Relaxed crystal structures

LiMgGaP2 (Fdd2), relaxed in r2SCAN:
{"group": "Fdd2", "cell": {"a": 8.103, "b": 8.373, "c": 11.225}, "sites": [["Mg", "8a", 0, 0, 0], ["Ga", "8a", 0, 0, 0.5181], ["Li", "8a", 0, 0, 0.2611], ["P", "16b", 0.2572, 0.984, 0.1394]]}

Mg2ZnP2 (I-42d), relaxed in r2SCAN:
{"group": "I-42d", "cell": {"a": 6.044, "c": 11.222}, "sites": [["Zn", "4a", 0, 0, 0], ["Mg", "8c", 0, 0, 0.2725], ["P", "8d", 0.2159, 0.25, 0.125]]}

Mg2CdP2 (I-42d), relaxed in r2SCAN:
{"group": "I-42d", "cell": {"a": 6.189, "c": 11.785}, "sites": [["Cd", "4a", 0, 0, 0], ["Mg", "8c", 0, 0, 0.2653], ["P", "8d", 0.236, 0.25, 0.125]]}

Li2MgZnP2 (I-42d), relaxed in r2SCAN:
{"group": "I-42d", "cell": {"a": 5.856, "c": 11.685}, "sites": [["Mg", "4a", 0, 0, 0], ["Zn", "4b", 0, 0, 0.5], ["Li", "8c", 0, 0, 0.2529], ["P", "8d", 0.2605, 0.25, 0.125]]}

CaMgCdP2 (P3m1), relaxed in r2SCAN:
{"group": "P3m1", "cell": {"a": 4.254, "c": 6.974}, "sites": [["Ca", "1a", 0, 0, 0], ["Cd", "1b", "1/3", "2/3", 0.6357], ["Mg", "1c", "2/3", "1/3", 0.3669], ["P", "1b", "1/3", "2/3", 0.2495], ["P", "1c", "2/3", "1/3", 0.7554]]}

CaMgZnP2 (P2/m), relaxed in r2SCAN:
{"group": "P2/m", "cell": {"a": 7.138, "b": 4.114, "c": 6.88, "beta": 90.31}, "sites": [["Ca", "1a", 0, 0, 0], ["Ca", "1e", 0.5, 0.5, 0], ["Zn", "2m", 0.3338, 0, 0.6361], ["Mg", "2n", 0.1726, 0.5, 0.3727], ["P", "2m", 0.3415, 0, 0.2608], ["P", "2n", 0.1702, 0.5, 0.7448]]}

SrMgCdP2 (P21/m), relaxed in r2SCAN:
{"group": "P2_1/m", "cell": {"a": 7.475, "b": 4.321, "c": 7.277, "beta": 89.82}, "sites": [["Sr", "2e", 0.7506, 0.25, 0.0061], ["Cd", "2e", 0.0832, 0.25, 0.6359], ["Mg", "2e", 0.4149, 0.25, 0.3737], ["P", "2e", 0.0898, 0.25, 0.2553], ["P", "2e", 0.4241, 0.25, 0.7344]]}

SrMgCdP2 (P21/m), relaxed in PBEsol:
{"group": "P2_1/m", "cell": {"a": 7.42, "b": 4.295, "c": 7.179, "beta": 89.77}, "sites": [["Sr", "2e", 0.7509, 0.25, 0.0054], ["Cd", "2e", 0.0835, 0.25, 0.6359], ["Mg", "2e", 0.4147, 0.25, 0.3724], ["P", "2e", 0.0879, 0.25, 0.2535], ["P", "2e", 0.4228, 0.25, 0.7385]]}

SrMgCdP2 (C2/m), relaxed in PBEsol:
{"group": "C2/m", "cell": {"a": 16.181, "b": 4.295, "c": 7.423, "beta": 117.5}, "sites": [["Sr", "2a", 0, 0, 0], ["Sr", "2d", 0, 0.5, 0.5], ["Cd", "4i", 0.3178, 0, 0.984], ["Mg", "4i", 0.186, 0, 0.5211], ["P", "4i", 0.1268, 0, 0.7898], ["P", "4i", 0.3694, 0, 0.6973]]}

SrMgCdP2 (P21/c), relaxed in PBEsol:
{"group": "P2_1/c", "cell": {"a": 7.18, "b": 8.574, "c": 7.428, "beta": 89.95}, "sites": [["Sr", "4e", -0.0034, 0.6251, 0.7525], ["Cd", "4e", 0.6357, 0.6234, 0.083], ["Mg", "4e", 0.3737, 0.628, 0.4151], ["P", "4e", 0.2555, 0.629, 0.0859], ["P", "4e", 0.7409, 0.6204, 0.4198]]}

SrMgCdP2 (Cm), relaxed in PBEsol:
{"group": "Cm", "cell": {"a": 7.427, "b": 12.869, "c": 7.178, "beta": 89.89}, "sites": [["Sr", "2a", 0, 0, 0], ["Sr", "4b", 0.0038, 0.3333, 0], ["Mg", "2a", 0.3385, 0, 0.6266], ["Cd", "2a", 0.6691, 0, 0.3627], ["Cd", "4b", 0.3358, 0.3337, 0.6352], ["Mg", "4b", 0.6679, 0.3324, 0.3733], ["P", "2a", 0.33, 0, 0.2618], ["P", "2a", 0.6649, 0, 0.747], ["P", "4b", 0.338, 0.3309, 0.2567], ["P", "4b", 0.6722, 0.336, 0.7419]]}

SrMgCdP2 (P21/c), relaxed in r2SCAN:
{"group": "P2_1/c", "cell": {"a": 7.274, "b": 8.633, "c": 7.482, "beta": 90}, "sites": [["Sr", "4e", 0.9963, 0.625, 0.753], ["Cd", "4e", 0.6358, 0.6227, 0.0828], ["Mg", "4e", 0.3747, 0.6281, 0.4156], ["P", "4e", 0.2581, 0.6304, 0.0872], ["P", "4e", 0.7371, 0.6195, 0.4206]]}
